Relaxed crystal structures

VSiF7 (Immm), relaxed in r2SCAN+U+rVV10:
{"group": "Immm", "cell": {"a": 3.327, "b": 7.375, "c": 11.217}, "sites": [["V", "2a", 0, 0, 0], ["Si", "2d", 0.5, 0, 0.5], ["F", "2c", 0.5, 0.5, 0], ["F", "4g", 0, 0.2628, 0], ["F", "4j", 0.5, 0, 0.1027], ["F", "4j", 0.5, 0, 0.3571]]}

VSiF7 (C2/c), relaxed in r2SCAN+U+rVV10:
{"group": "C2/c", "cell": {"a": 12.456, "b": 5.966, "c": 7.118, "beta": 124.8}, "sites": [["V", "4a", 0, 0, 0], ["Si", "4c", 0.25, 0.25, 0], ["F", "4e", 0, 0.1201, 0.25], ["F", "8f", 0.1257, 0.2246, 0.045], ["F", "8f", 0.1345, 0.2208, 0.7078], ["F", "8f", 0.2286, 0.4828, 0.4757]]}

VSiF7 (P-1), relaxed in r2SCAN+U+rVV10:
{"group": "P-1", "cell": {"a": 4.902, "b": 5.314, "c": 9.732, "alpha": 85.45, "beta": 91.57, "gamma": 92.07}, "sites": [["V", "1a", 0, 0, 0], ["V", "1e", 0.5, 0.5, 0], ["Si", "2i", 0.3552, 0.104, 0.319], ["F", "2i", 0.303, 0.2041, 0.9319], ["F", "2i", 0.8206, 0.2967, 0.036], ["F", "2i", 0.1792, -0.0198, 0.1916], ["F", "2i", 0.3669, 0.3983, 0.1773], ["F", "2i", 0.2072, 0.2952, 0.4022], ["F", "2i", 0.6718, 0.1131, 0.2957], ["F", "2i", 0.327, 0.8532, 0.4183]]}

VSiF7 (P1), relaxed in r2SCAN+U+rVV10:
{"group": "P1", "cell": {"a": 4.987, "b": 5.302, "c": 37.028, "alpha": 97.86, "beta": 87.22, "gamma": 90.26}, "sites": [["V", "1a", 0.2276, 0.2348, 0.0449], ["V", "1a", 0.7519, 0.7131, 0.9453], ["V", "1a", 0.7274, 0.7346, 0.0441], ["V", "1a", 0.2521, 0.2133, 0.9462], ["V", "1a", 0.203, 0.2581, 0.1447], ["V", "1a", 0.7767, 0.6903, 0.8453], ["V", "1a", 0.7061, 0.7595, 0.142], ["V", "1a", 0.2741, 0.1886, 0.8484], ["Si", "1a", 0.9925, 0.8952, 0.2326], ["Si", "1a", -0.004, 0.0736, 0.7567], ["Si", "1a", 0.4082, 0.4029, 0.3138], ["Si", "1a", 0.8859, 0.975, 0.3843], ["Si", "1a", 0.3489, 0.5457, 0.4564], ["Si", "1a", 0.8139, 0.1136, 0.5268], ["Si", "1a", 0.2861, 0.6836, 0.5978], ["Si", "1a", 0.7182, 0.236, 0.6655], ["F", "1a", 0.1052, 0.2248, -0.005], ["F", "1a", 0.8738, 0.7232, -0.0047], ["F", "1a", 0.5494, 0.4147, 0.0315], ["F", "1a", 0.4302, 0.5332, 0.9588], ["F", "1a", 0.904, 0.0543, 0.0576], ["F", "1a", 0.0755, 0.8937, 0.9327], ["F", "1a", 0.0455, 0.5535, 0.0577], ["F", "1a", 0.9342, 0.3944, 0.9325], ["F", "1a", 0.4087, 0.9167, 0.0312], ["F", "1a", 0.5706, 0.031, 0.9591], ["F", "1a", 0.3463, 0.2425, 0.0947], ["F", "1a", 0.6337, 0.705, 0.8955], ["F", "1a", 0.5771, 0.7441, 0.0931], ["F", "1a", 0.4029, 0.2038, 0.8973], ["F", "1a", 0.023, 0.9364, 0.1289], ["F", "1a", 0.9566, 0.0113, 0.8612], ["F", "1a", 0.3944, 0.5755, 0.1574], ["F", "1a", 0.5864, 0.3719, 0.8332], ["F", "1a", 0.5213, 0.069, 0.1571], ["F", "1a", 0.4578, 0.8794, 0.8331], ["F", "1a", 0.8898, 0.4459, 0.1302], ["F", "1a", 0.0911, 0.503, 0.8597], ["F", "1a", 0.8522, 0.7823, 0.1959], ["F", "1a", 0.1324, 0.1606, 0.7945], ["F", "1a", 0.0475, 0.2573, 0.1902], ["F", "1a", 0.922, 0.6902, 0.7994], ["F", "1a", 0.8272, 0.1293, 0.2512], ["F", "1a", 0.1384, 0.8325, 0.7364], ["F", "1a", 0.2974, 0.9339, 0.2243], ["F", "1a", 0.6876, 0.0479, 0.7636], ["F", "1a", 0.9666, 0.6821, 0.2577], ["F", "1a", 0.0509, 0.2991, 0.7344], ["F", "1a", 0.4756, 0.5875, 0.2854], ["F", "1a", 0.2541, 0.1666, 0.2952], ["F", "1a", 0.2263, 0.5461, 0.3456], ["F", "1a", 0.6701, 0.3066, 0.3291], ["F", "1a", 1.1467, 0.0771, 0.3663], ["F", "1a", 0.72, 0.819, 0.3542], ["F", "1a", 0.7092, 0.2018, 0.4035], ["F", "1a", 0.9656, 0.8026, 0.413], ["F", "1a", 0.4635, 0.7006, 0.4262], ["F", "1a", 0.1901, 0.3108, 0.4383], ["F", "1a", 0.1552, 0.7172, 0.4836], ["F", "1a", 0.5851, 0.4521, 0.4774], ["F", "1a", 1.0661, 0.2436, 0.5108], ["F", "1a", 0.652, 0.9724, 0.495], ["F", "1a", 0.6309, 0.3205, 0.5497], ["F", "1a", 0.9041, 0.9197, 0.5519], ["F", "1a", 0.3954, 0.8066, 0.5641], ["F", "1a", 0.13, 0.4341, 0.5847], ["F", "1a", 1.0896, 0.8706, 0.6222], ["F", "1a", 0.526, 0.6241, 0.6209], ["F", "1a", 0.99, 0.3699, 0.6577], ["F", "1a", 0.5833, 1.142, 0.6288], ["F", "1a", 0.5295, 0.4249, 0.6906], ["F", "1a", 0.7633, 0.997, 0.6852]]}

VSiF7 (P-3), relaxed in r2SCAN+U+rVV10:
{"group": "P-3", "cell": {"a": 5.14, "c": 11.521}, "sites": [["V", "2d", "1/3", "2/3", 0.0051], ["Si", "2d", "2/3", "1/3", 0.3538], ["F", "6g", 0.3603, 0.0072, 0.0885], ["F", "6g", 0.3732, 0.3198, 0.3099], ["F", "2d", "2/3", "1/3", 0.4899]]}

ScF3 (R-3c), relaxed in r2SCAN+U+rVV10:
{"group": "R-3c", "cell": {"a": 5.274, "c": 14.116}, "sites": [["Sc", "6b", 0, 0, 0], ["F", "18e", 0.6132, 0, 0.25]]}

ScSiF7 (Imma), relaxed in r2SCAN+U+rVV10:
{"group": "Imma", "cell": {"a": 7.441, "b": 10.481, "c": 5.99}, "sites": [["Sc", "4c", 0.25, 0.25, 0.25], ["Si", "4a", 0, 0, 0], ["F", "4e", 0, 0.25, 0.3706], ["F", "8h", 0, 0.0197, 0.7328], ["F", "16j", 0.1656, 0.1167, 0.0265]]}

VSiF7 (C2/c), relaxed in r2SCAN+U:
{"group": "C2/c", "cell": {"a": 12.45, "b": 6.206, "c": 7.15, "beta": 124.79}, "sites": [["V", "4a", 0, 0, 0], ["Si", "4c", 0.25, 0.25, 0], ["F", "4e", 0, 0.1154, 0.25], ["F", "8f", 0.1268, 0.217, 0.0457], ["F", "8f", 0.1357, 0.207, 0.709], ["F", "8f", 0.2198, 0.4956, 0.4634]]}

VSiF7 (P-1), relaxed in r2SCAN+U+rVV10:
{"group": "P-1", "cell": {"a": 4.888, "b": 4.909, "c": 21.096, "alpha": 88.58, "beta": 83.94, "gamma": 76.94}, "sites": [["V", "2i", 0.054, 0.2397, 0.4026], ["V", "2i", 0.4456, 0.2605, 0.5978], ["Si", "2i", 0.1633, 0.7537, 0.2253], ["Si", "2i", 0.1781, 0.6842, 0.9277], ["F", "2i", 0.0524, 0.5893, 0.1747], ["F", "2i", 0.0943, 0.068, 0.7328], ["F", "2i", 0.1249, 0.3625, 0.0516], ["F", "2i", 0.1611, 0.5229, 0.6562], ["F", "2i", 0.1707, 0.8708, 0.8666], ["F", "2i", 0.1936, 0.0128, 0.5975], ["F", "2i", 0.2328, 0.5015, 0.5389], ["F", "2i", 0.2701, 0.999, 0.461], ["F", "2i", 0.2757, 0.8362, 0.9824], ["F", "2i", 0.3021, 0.4919, 0.4023], ["F", "2i", 0.3405, 0.9832, 0.3436], ["F", "2i", 0.3448, 0.9508, 0.1925], ["F", "2i", 0.3517, 0.5318, 0.2661], ["F", "2i", 0.3878, 0.3977, 0.9129]]}
